Relaxed structures: Ima2 Sr2In2O5(100) on C2/m Ga2O3(100)

1 cell of Sr2In2O5(100) on 2 of Ga2O3(100), with [010] along [001]; the film is strained by +4.5% and −4.2% in the plane and +0.6% along its normal. The learned potential PET-MAD placed the film on the substrate, for up to three pairs of terminations. DFT then relaxed up to 6 Å on each side of the interface, with the rest of the substrate held and the rest of the film rigid, and the same atoms of each slab alone.

The interface (32 Ga, 12 In, 78 O and 12 Sr atoms), relaxed in r2SCAN+rVV10:
134
Lattice="0 5.807 0 -6.0793 0 0 0 0 61.44" pbc="T T F"
O -4.562 1.219 6.706
O -1.522 1.219 6.706
O -4.56 4.522 6.725
O -1.52 4.522 6.725
Ga -3.042 5.777 6.983
Ga -0.002 5.777 6.983
Ga -4.56 2.866 7.584
Ga -1.52 2.866 7.584
O -3.04 2.854 8.646
O 0 2.854 8.646
O -3.04 5.8 8.874
O 0 5.8 8.874
Ga -4.559 5.769 9.889
Ga -1.52 5.769 9.889
Ga -3.042 2.958 10.595
Ga -0.002 2.958 10.595
O -4.561 4.153 10.729
O -1.522 4.153 10.729
O -4.561 1.573 10.799
O -1.521 1.573 10.799
O -3.04 2.749 12.618
O 0 2.749 12.618
O -3.04 0.141 12.706
O 0 0.141 12.706
Ga -4.559 1.353 12.786
Ga -1.52 1.353 12.786
Ga -3.04 4.341 13.594
Ga 0 4.341 13.594
O -4.559 4.299 14.633
O -1.52 4.299 14.633
O -4.559 1.485 14.716
O -1.52 1.485 14.716
Ga -3.04 1.442 15.755
Ga 0 1.442 15.755
Ga -4.559 4.431 16.563
Ga -1.52 4.431 16.563
O -3.04 5.643 16.643
O 0 5.643 16.643
O -3.04 3.035 16.731
O 0 3.035 16.731
O -4.559 1.599 18.647
O -1.52 1.599 18.647
O -4.559 4.206 18.559
O -1.52 4.206 18.559
Ga -3.04 2.811 18.727
Ga 0 2.811 18.727
Ga -4.559 5.799 19.535
Ga -1.52 5.799 19.535
O -3.04 5.756 20.574
O 0 5.756 20.574
O -3.04 2.943 20.658
O 0 2.943 20.658
Ga -4.559 2.9 21.697
Ga -1.52 2.9 21.697
Ga -3.04 0.081 22.504
Ga 0 0.081 22.504
O -4.559 1.293 22.584
O -1.52 1.293 22.584
O -4.559 4.492 22.672
O -1.52 4.492 22.672
O -3.04 3.059 24.542
O -6.071 5.664 24.497
O -3.032 5.661 24.502
O -0.009 3.039 24.64
Ga -1.528 4.263 24.643
Ga -4.578 4.251 24.658
Ga -2.886 1.468 25.43
Ga -6.018 1.415 25.529
O -4.417 1.485 26.456
O -1.446 1.346 26.588
O -1.64 4.323 26.558
O -4.703 4.464 26.608
Ga -0.14 4.049 27.587
Ga -3.148 4.725 27.552
Ga -4.177 1.884 28.301
O -5.937 2.401 28.446
O -3.101 0.434 28.597
Ga -1.254 1.077 28.824
O -3.204 3.371 28.79
O -0.585 5.129 29.013
O -1.548 1.82 30.435
In -1.738 3.833 30.389
O -2.057 4.518 32.191
O -5.062 0.71 32.363
Sr -1.453 1.079 32.766
Sr -4.591 4.22 32.833
O -3.123 2.549 34.239
O -0.101 2.747 34.251
In -4.732 1.173 34.419
In -1.703 4.066 34.563
O -3.266 5.473 34.734
O -0.237 5.536 34.784
Sr -1.628 1.25 36.207
Sr -4.675 3.961 36.217
O -5.033 1.595 36.696
O -1.993 3.619 36.696
O -2.381 0.486 38.482
In -4.478 0.821 38.483
In -1.438 4.392 38.483
O -5.421 4.727 38.483
O -5.033 1.595 40.27
O -1.993 3.619 40.27
Sr -1.612 1.245 40.759
Sr -4.651 3.968 40.758
O -3.218 5.543 42.207
O -0.177 5.476 42.206
In -4.758 1.155 42.468
In -1.718 4.059 42.469
O -3.217 2.572 42.731
O -0.178 2.64 42.731
Sr -1.611 1.064 44.178
Sr -4.651 4.149 44.178
O -5.033 0.715 44.666
O -1.993 4.498 44.667
In -4.478 1.489 46.454
O -2.382 1.823 46.454
O -5.421 3.39 46.453
In -1.438 3.725 46.454
O -5.033 0.715 48.242
O -1.993 4.498 48.241
Sr -1.611 1.065 48.73
Sr -4.652 4.149 48.73
O -3.252 2.633 50.142
O -0.211 2.598 50.081
In -1.688 4.034 50.375
In -4.724 1.143 50.497
O -0.11 5.381 50.705
O -3.136 5.538 50.692
Sr -4.565 3.911 52.098
Sr -1.382 1.193 52.327
O -5.052 1.615 52.521
O -2.014 3.551 52.69
In -1.624 4.371 54.447
O -1.492 0.45 54.747

The strained slab of Ima2 Sr2In2O5(100) alone (12 In, 30 O and 12 Sr atoms), relaxed in r2SCAN+rVV10:
54
Lattice="0 5.807 0 -6.0793 0 0 0 0 38.4" pbc="T T F"
O -1.317 1.791 6.834
In -1.682 3.57 7.294
O -2.125 4.634 8.826
O -5.043 0.678 9.136
Sr -1.339 1.058 9.39
Sr -4.555 4.217 9.584
O -3.066 2.528 10.917
O -0.077 2.753 10.962
In -4.704 1.167 11.161
In -1.683 4.056 11.341
O -3.265 5.441 11.498
O -0.233 5.533 11.54
Sr -1.63 1.233 12.924
Sr -4.682 3.956 12.965
O -5.009 1.582 13.437
O -1.97 3.606 13.437
O -2.357 0.473 15.224
In -4.454 0.808 15.224
In -1.414 4.379 15.224
O -5.397 4.714 15.224
O -5.009 1.582 17.012
O -1.969 3.606 17.012
Sr -1.588 1.232 17.5
Sr -4.627 3.955 17.5
O -3.194 5.53 18.948
O -0.153 5.463 18.948
In -4.734 1.142 19.21
In -1.694 4.045 19.21
O -3.193 2.559 19.472
O -0.154 2.627 19.472
Sr -1.587 1.051 20.92
Sr -4.627 4.136 20.92
O -5.009 0.702 21.408
O -1.969 4.486 21.408
In -4.454 1.476 23.196
O -2.358 1.811 23.195
O -5.397 3.377 23.195
In -1.414 3.712 23.196
O -5.009 0.702 24.983
O -1.969 4.486 24.983
Sr -1.587 1.052 25.471
Sr -4.628 4.136 25.471
O -0.187 2.585 26.823
O -3.228 2.62 26.884
In -1.664 4.021 27.116
In -4.7 1.13 27.238
O -0.086 5.368 27.446
O -3.112 5.525 27.434
Sr -4.541 3.898 28.84
Sr -1.358 1.18 29.068
O -5.028 1.602 29.262
O -1.99 3.538 29.432
In -1.6 4.358 31.189
O -1.468 0.437 31.488
